Relaxed structures from a DFT study of NH3 adsorbed on Mo(110) precovered with 1.7 C6H6 per nm²

They can include metastable forms and reference structures, such as a clean host or a free molecule. Learned potentials proposed many of the starting structures, and made any amorphous part.

A slab (C18H21Mo100N), relaxed in rev-vdW-DF2 with the first 50 atoms held:
140
Lattice="13.6343 0 0 -4.5448 12.8545 0 0 0 22.5" pbc="T T F"
Mo 0 0 6
Mo 2.727 0 6
Mo 5.454 0 6
Mo 8.181 0 6
Mo 10.907 0 6
Mo -0.909 2.571 6
Mo 1.818 2.571 6
Mo 4.545 2.571 6
Mo 7.272 2.571 6
Mo 9.998 2.571 6
Mo -1.818 5.142 6
Mo 0.909 5.142 6
Mo 3.636 5.142 6
Mo 6.363 5.142 6
Mo 9.089 5.142 6
Mo -2.727 7.713 6
Mo 0 7.713 6
Mo 2.727 7.713 6
Mo 5.454 7.713 6
Mo 8.181 7.713 6
Mo -3.636 10.284 6
Mo -0.909 10.284 6
Mo 1.818 10.284 6
Mo 4.545 10.284 6
Mo 7.272 10.284 6
Mo 0.909 1.286 8.226
Mo 3.636 1.286 8.226
Mo 6.363 1.286 8.226
Mo 9.089 1.286 8.226
Mo 11.816 1.286 8.226
Mo 0 3.856 8.226
Mo 2.727 3.856 8.226
Mo 5.454 3.856 8.226
Mo 8.181 3.856 8.226
Mo 10.907 3.856 8.226
Mo -0.909 6.427 8.226
Mo 1.818 6.427 8.226
Mo 4.545 6.427 8.226
Mo 7.272 6.427 8.226
Mo 9.999 6.427 8.226
Mo -1.818 8.998 8.226
Mo 0.909 8.998 8.226
Mo 3.636 8.998 8.226
Mo 6.363 8.998 8.226
Mo 9.089 8.998 8.226
Mo -2.727 11.569 8.226
Mo 0 11.569 8.226
Mo 2.727 11.569 8.226
Mo 5.454 11.569 8.226
Mo 8.181 11.569 8.226
Mo 0.001 0.005 10.438
Mo 1.814 2.574 10.434
Mo 7.281 2.574 10.428
Mo 3.636 5.133 10.437
Mo 11.811 5.141 10.444
Mo -2.715 7.708 10.45
Mo 5.459 7.708 10.432
Mo -0.902 10.277 10.436
Mo 1.8 10.294 10.447
Mo 7.27 10.28 10.425
Mo 0.909 12.852 10.442
Mo 2.726 0 10.478
Mo 8.169 0.016 10.452
Mo 10.016 2.55 10.467
Mo -0.894 2.565 10.451
Mo 4.541 2.579 10.48
Mo 0.919 5.132 10.479
Mo 6.346 5.142 10.456
Mo 9.073 5.149 10.46
Mo 0.009 7.716 10.456
Mo 2.739 7.706 10.459
Mo 8.177 7.729 10.465
Mo 4.539 10.295 10.48
Mo 9.992 10.281 10.473
Mo 6.372 12.83 10.459
Mo 3.599 1.318 12.576
Mo 9.077 1.293 12.581
Mo -0.038 3.866 12.568
Mo 5.489 3.863 12.57
Mo 8.19 3.852 12.57
Mo 10.899 3.879 12.587
Mo -0.906 6.429 12.614
Mo 1.795 6.442 12.571
Mo 10.043 6.406 12.596
Mo -1.815 8.986 12.591
Mo 0.918 8.98 12.593
Mo 3.608 9.015 12.575
Mo 9.121 8.951 12.579
Mo -2.7 11.504 12.587
Mo 5.456 11.593 12.569
Mo 0.885 1.271 12.687
Mo 6.363 1.284 12.683
Mo 11.792 1.304 12.744
Mo 2.732 3.855 12.684
Mo 4.563 6.434 12.676
Mo 7.301 6.401 12.742
Mo 6.38 8.975 12.668
Mo 0.018 11.576 12.7
Mo 8.18 11.568 12.667
Mo 2.756 11.555 12.751
C 4.778 0.507 14.626
C 4.794 8.242 14.596
C -3.935 12.259 14.603
C 7.239 0.325 14.848
H 3.914 8.874 14.849
C 7.249 12.515 14.816
C 0.804 0.835 14.867
H 3.891 1.127 14.874
C 11.93 1.109 14.924
C 6.067 1.151 14.871
C -0.365 1.671 14.882
C 5.771 5.981 14.86
C 7.108 6.551 14.931
C 4.602 6.814 14.861
C 7.243 7.995 14.856
C 6.095 8.857 14.856
C 1.271 11.128 14.89
H -3.073 11.607 14.865
C 2.597 11.726 14.934
C 8.396 11.652 14.857
C 0.085 11.932 14.891
N 2.564 3.967 14.991
H 6.282 12.099 15.133
H 8.183 0.775 15.18
H -0.27 2.702 15.243
H 1.893 4.709 15.225
H 5.677 4.943 15.206
H 8.205 8.406 15.188
H 1.183 10.09 15.23
H 6.112 2.14 15.332
H 6.15 9.834 15.339
H 8.332 10.671 15.332
H 1.692 1.133 15.431
H 11.14 1.679 15.418
H 2.208 3.09 15.383
H 3.455 4.184 15.449
H 7.903 5.974 15.407
H 3.69 6.496 15.369
H 3.395 11.182 15.446
H -0.818 11.549 15.37

A slab (C18H21Mo100N), relaxed in rev-vdW-DF2 with the first 50 atoms held:
140
Lattice="13.6343 0 0 -4.5448 12.8545 0 0 0 22.5" pbc="T T F"
Mo 0 0 6
Mo 2.727 0 6
Mo 5.454 0 6
Mo 8.181 0 6
Mo 10.907 0 6
Mo -0.909 2.571 6
Mo 1.818 2.571 6
Mo 4.545 2.571 6
Mo 7.272 2.571 6
Mo 9.998 2.571 6
Mo -1.818 5.142 6
Mo 0.909 5.142 6
Mo 3.636 5.142 6
Mo 6.363 5.142 6
Mo 9.089 5.142 6
Mo -2.727 7.713 6
Mo 0 7.713 6
Mo 2.727 7.713 6
Mo 5.454 7.713 6
Mo 8.181 7.713 6
Mo -3.636 10.284 6
Mo -0.909 10.284 6
Mo 1.818 10.284 6
Mo 4.545 10.284 6
Mo 7.272 10.284 6
Mo 0.909 1.286 8.226
Mo 3.636 1.286 8.226
Mo 6.363 1.286 8.226
Mo 9.089 1.286 8.226
Mo 11.816 1.286 8.226
Mo 0 3.856 8.226
Mo 2.727 3.856 8.226
Mo 5.454 3.856 8.226
Mo 8.181 3.856 8.226
Mo 10.907 3.856 8.226
Mo -0.909 6.427 8.226
Mo 1.818 6.427 8.226
Mo 4.545 6.427 8.226
Mo 7.272 6.427 8.226
Mo 9.999 6.427 8.226
Mo -1.818 8.998 8.226
Mo 0.909 8.998 8.226
Mo 3.636 8.998 8.226
Mo 6.363 8.998 8.226
Mo 9.089 8.998 8.226
Mo -2.727 11.569 8.226
Mo 0 11.569 8.226
Mo 2.727 11.569 8.226
Mo 5.454 11.569 8.226
Mo 8.181 11.569 8.226
Mo 0.009 0 10.435
Mo 1.82 2.563 10.448
Mo 9.992 2.566 10.439
Mo -1.812 5.145 10.425
Mo 0.007 7.706 10.434
Mo 5.452 7.699 10.435
Mo 1.825 10.294 10.442
Mo 7.276 10.286 10.444
Mo 9.982 10.295 10.446
Mo 3.627 12.853 10.441
Mo 5.453 0.006 10.465
Mo -0.912 2.576 10.473
Mo 4.531 2.587 10.451
Mo 7.281 2.554 10.454
Mo 0.908 5.132 10.473
Mo 6.391 5.13 10.464
Mo 9.117 5.139 10.458
Mo 3.62 5.161 10.465
Mo 2.72 7.73 10.461
Mo 8.162 7.718 10.454
Mo 10.894 7.713 10.478
Mo -0.9 10.275 10.456
Mo 4.553 10.272 10.476
Mo -1.819 12.84 10.457
Mo 6.363 12.853 10.482
Mo 0.911 1.274 12.588
Mo 3.636 1.26 12.571
Mo 6.346 1.304 12.592
Mo 11.878 1.272 12.588
Mo 0.039 3.827 12.571
Mo 5.443 3.862 12.557
Mo 4.565 6.428 12.574
Mo 7.267 6.433 12.581
Mo 9.984 6.418 12.571
Mo -1.837 9.032 12.576
Mo 3.636 8.972 12.582
Mo -2.703 11.566 12.584
Mo 0.008 11.589 12.598
Mo 2.722 11.572 12.575
Mo 5.396 11.583 12.588
Mo 9.092 1.304 12.701
Mo 2.744 3.825 12.724
Mo 8.159 3.874 12.746
Mo 10.902 3.857 12.663
Mo -0.869 6.416 12.66
Mo 1.857 6.408 12.745
Mo 0.903 9.001 12.678
Mo 6.365 8.999 12.691
Mo 9.118 8.974 12.747
Mo 8.184 11.547 12.701
C 10.733 2.153 14.616
C -0.684 8.26 14.605
C 6.539 10.702 14.625
C 9.708 4.395 14.823
C -0.843 6.823 14.844
C 1.771 8.077 14.826
C 7.562 8.458 14.844
C 9.444 1.517 14.886
H 11.63 1.545 14.869
C 8.279 2.35 14.896
C 10.894 3.586 14.854
C 8.382 3.798 14.929
C 0.348 6.023 14.863
C 1.675 6.621 14.923
H -1.572 8.884 14.853
C 0.598 8.901 14.868
C 8.893 9.051 14.933
C 6.383 9.273 14.881
C 8.995 10.501 14.901
H 5.646 11.313 14.878
C 7.832 11.336 14.886
N 2.955 3.604 15.014
H 9.792 5.443 15.144
H 7.336 1.912 15.243
H 3.258 2.646 15.224
H 0.252 4.99 15.22
H 7.467 7.412 15.166
H 2.717 8.522 15.163
H -3.697 10.941 15.246
H 11.803 3.961 15.328
H -1.745 6.455 15.339
H 5.468 8.89 15.335
H 0.637 9.894 15.318
H 9.406 0.543 15.376
H 3.673 4.245 15.37
H 7.585 4.368 15.411
H 9.68 8.487 15.44
H 7.874 12.312 15.373
H 2.076 3.767 15.519
H 2.461 6.108 15.479

A slab (C18H21Mo100N), relaxed in rev-vdW-DF2 with the first 50 atoms held:
140
Lattice="13.6343 0 0 -4.5448 12.8545 0 0 0 22.5" pbc="T T F"
Mo 0 0 6
Mo 2.727 0 6
Mo 5.454 0 6
Mo 8.181 0 6
Mo 10.907 0 6
Mo -0.909 2.571 6
Mo 1.818 2.571 6
Mo 4.545 2.571 6
Mo 7.272 2.571 6
Mo 9.998 2.571 6
Mo -1.818 5.142 6
Mo 0.909 5.142 6
Mo 3.636 5.142 6
Mo 6.363 5.142 6
Mo 9.089 5.142 6
Mo -2.727 7.713 6
Mo 0 7.713 6
Mo 2.727 7.713 6
Mo 5.454 7.713 6
Mo 8.181 7.713 6
Mo -3.636 10.284 6
Mo -0.909 10.284 6
Mo 1.818 10.284 6
Mo 4.545 10.284 6
Mo 7.272 10.284 6
Mo 0.909 1.286 8.226
Mo 3.636 1.286 8.226
Mo 6.363 1.286 8.226
Mo 9.089 1.286 8.226
Mo 11.816 1.286 8.226
Mo 0 3.856 8.226
Mo 2.727 3.856 8.226
Mo 5.454 3.856 8.226
Mo 8.181 3.856 8.226
Mo 10.907 3.856 8.226
Mo -0.909 6.427 8.226
Mo 1.818 6.427 8.226
Mo 4.545 6.427 8.226
Mo 7.272 6.427 8.226
Mo 9.999 6.427 8.226
Mo -1.818 8.998 8.226
Mo 0.909 8.998 8.226
Mo 3.636 8.998 8.226
Mo 6.363 8.998 8.226
Mo 9.089 8.998 8.226
Mo -2.727 11.569 8.226
Mo 0 11.569 8.226
Mo 2.727 11.569 8.226
Mo 5.454 11.569 8.226
Mo 8.181 11.569 8.226
Mo 0.002 0.006 10.438
Mo 1.816 2.576 10.434
Mo 7.282 2.575 10.428
Mo 3.637 5.135 10.438
Mo 11.812 5.142 10.444
Mo -2.714 7.709 10.45
Mo 5.459 7.709 10.432
Mo -0.902 10.277 10.437
Mo 1.799 10.295 10.448
Mo 7.271 10.282 10.425
Mo 0.91 12.853 10.442
Mo 2.727 0.001 10.478
Mo 8.17 0.016 10.451
Mo -0.893 2.566 10.451
Mo 4.542 2.58 10.48
Mo 10.017 2.551 10.467
Mo 0.92 5.133 10.479
Mo 6.347 5.143 10.456
Mo 9.074 5.15 10.46
Mo 0.01 7.716 10.456
Mo 2.739 7.707 10.459
Mo 8.177 7.73 10.465
Mo 4.539 10.296 10.48
Mo 9.992 10.282 10.474
Mo 6.373 12.831 10.459
Mo 3.599 1.318 12.576
Mo 9.078 1.295 12.58
Mo -0.037 3.868 12.568
Mo 5.489 3.864 12.569
Mo 8.19 3.854 12.57
Mo 10.899 3.881 12.587
Mo -0.905 6.43 12.614
Mo 1.797 6.443 12.571
Mo 10.044 6.407 12.596
Mo -1.814 8.988 12.592
Mo 0.919 8.981 12.593
Mo 3.61 9.016 12.575
Mo 9.121 8.953 12.58
Mo -2.7 11.505 12.587
Mo 5.456 11.596 12.568
Mo 0.889 1.275 12.685
Mo 6.365 1.286 12.682
Mo 11.793 1.307 12.744
Mo 2.735 3.858 12.684
Mo 4.567 6.44 12.679
Mo 7.301 6.402 12.743
Mo 6.383 8.982 12.665
Mo 0.019 11.579 12.702
Mo 8.182 11.575 12.67
Mo 2.758 11.557 12.751
C 4.775 0.5 14.625
C 4.802 8.255 14.596
C -3.931 12.268 14.603
C 7.253 8.017 14.849
H 3.921 8.887 14.848
C 7.255 12.535 14.82
C 7.237 0.326 14.852
C 0.814 0.844 14.865
H 3.888 1.119 14.874
C 6.063 1.148 14.87
C 11.941 1.128 14.925
C -0.352 1.685 14.878
C 5.786 6 14.867
C 7.122 6.572 14.931
C 4.614 6.829 14.864
C 6.102 8.875 14.852
C 1.274 11.125 14.888
H -3.071 11.614 14.866
C 2.599 11.727 14.934
C 8.398 11.666 14.86
C 0.086 11.925 14.893
N 2.568 3.981 14.991
H 6.286 12.123 15.138
H 8.18 0.779 15.184
H -0.252 2.716 15.237
H 1.877 4.705 15.222
H 5.695 4.962 15.217
H 8.215 8.432 15.178
H 1.191 10.086 15.226
H 6.103 2.136 15.333
H 6.155 9.854 15.333
H 8.331 10.688 15.338
H 1.704 1.141 15.427
H 11.154 1.702 15.418
H 2.241 3.097 15.394
H 3.454 4.229 15.442
H 7.92 6 15.408
H 3.704 6.51 15.375
H 3.399 11.185 15.446
H -0.815 11.539 15.371

A slab (C18H21Mo100N), relaxed in rev-vdW-DF2 with the first 50 atoms held:
140
Lattice="13.6343 0 0 -4.5448 12.8545 0 0 0 22.5" pbc="T T F"
Mo 0 0 6
Mo 2.727 0 6
Mo 5.454 0 6
Mo 8.181 0 6
Mo 10.907 0 6
Mo -0.909 2.571 6
Mo 1.818 2.571 6
Mo 4.545 2.571 6
Mo 7.272 2.571 6
Mo 9.998 2.571 6
Mo -1.818 5.142 6
Mo 0.909 5.142 6
Mo 3.636 5.142 6
Mo 6.363 5.142 6
Mo 9.089 5.142 6
Mo -2.727 7.713 6
Mo 0 7.713 6
Mo 2.727 7.713 6
Mo 5.454 7.713 6
Mo 8.181 7.713 6
Mo -3.636 10.284 6
Mo -0.909 10.284 6
Mo 1.818 10.284 6
Mo 4.545 10.284 6
Mo 7.272 10.284 6
Mo 0.909 1.286 8.226
Mo 3.636 1.286 8.226
Mo 6.363 1.286 8.226
Mo 9.089 1.286 8.226
Mo 11.816 1.286 8.226
Mo 0 3.856 8.226
Mo 2.727 3.856 8.226
Mo 5.454 3.856 8.226
Mo 8.181 3.856 8.226
Mo 10.907 3.856 8.226
Mo -0.909 6.427 8.226
Mo 1.818 6.427 8.226
Mo 4.545 6.427 8.226
Mo 7.272 6.427 8.226
Mo 9.999 6.427 8.226
Mo -1.818 8.998 8.226
Mo 0.909 8.998 8.226
Mo 3.636 8.998 8.226
Mo 6.363 8.998 8.226
Mo 9.089 8.998 8.226
Mo -2.727 11.569 8.226
Mo 0 11.569 8.226
Mo 2.727 11.569 8.226
Mo 5.454 11.569 8.226
Mo 8.181 11.569 8.226
Mo 1.817 2.579 10.436
Mo 7.287 2.576 10.439
Mo 3.627 5.135 10.429
Mo 9.097 5.128 10.438
Mo -2.723 7.704 10.44
Mo 5.455 7.72 10.436
Mo -0.899 10.281 10.428
Mo 7.266 10.29 10.429
Mo 0.909 12.847 10.436
Mo 9.088 12.851 10.447
Mo 8.168 0.017 10.459
Mo -0.889 2.559 10.464
Mo 4.551 2.567 10.462
Mo 10.012 2.563 10.475
Mo 6.357 5.147 10.459
Mo 11.798 5.141 10.458
Mo 0.891 5.167 10.471
Mo -0.006 7.733 10.462
Mo 2.742 7.696 10.454
Mo 8.184 7.714 10.476
Mo -3.624 10.277 10.467
Mo 1.821 10.267 10.477
Mo 4.538 10.29 10.469
Mo 6.355 12.847 10.464
Mo -1.826 12.852 10.477
Mo 9.104 1.273 12.611
Mo 11.812 1.271 12.583
Mo 3.581 1.353 12.599
Mo 0.022 3.834 12.561
Mo 10.928 3.833 12.599
Mo 2.745 3.858 12.578
Mo 5.452 3.852 12.569
Mo 8.175 3.854 12.566
Mo 1.833 6.422 12.584
Mo 7.304 6.366 12.579
Mo 0.915 8.98 12.57
Mo 9.055 9.037 12.585
Mo -2.756 11.588 12.568
Mo 5.475 11.572 12.573
Mo 8.182 11.557 12.59
Mo 0.917 1.276 12.741
Mo 6.356 1.297 12.67
Mo -0.877 6.418 12.745
Mo 4.557 6.417 12.675
Mo 10.013 6.425 12.694
Mo -1.819 8.986 12.673
Mo 3.634 9.004 12.746
Mo 6.352 8.982 12.695
Mo 0.012 11.593 12.665
Mo 2.722 11.556 12.745
C 4.813 0.667 14.596
C 6.097 7.069 14.616
C 10.231 8.207 14.617
C 7.262 0.446 14.82
H 3.935 1.315 14.834
C 3.646 7.286 14.828
C 0.077 12.088 14.84
C 6.102 1.285 14.867
C 11.24 5.956 14.873
C 4.806 6.449 14.874
H 6.97 6.424 14.861
C -1.066 6.543 14.933
C 10.066 6.778 14.881
C -0.953 7.991 14.869
C 6.275 8.503 14.865
C 3.762 8.74 14.921
C -2.108 8.837 14.869
H 9.357 8.844 14.87
C 5.096 9.32 14.881
C 1.256 11.274 14.88
C 2.59 11.848 14.919
N 0.733 1.378 15.037
H 8.22 0.875 15.146
H 2.689 6.849 15.148
H 11.143 4.917 15.209
H 0 8.416 15.204
H 5.206 10.347 15.244
H -0.195 1.74 15.286
H 6.162 2.291 15.288
H 4.745 5.442 15.292
H -2.066 9.823 15.336
H 1.152 10.253 15.258
H 1.442 2.006 15.431
H -0.262 5.974 15.404
H 9.16 6.409 15.364
H 7.166 8.856 15.387
H -0.827 11.749 15.353
H 0.833 0.445 15.452
H 2.98 9.272 15.466
H 3.371 11.312 15.461
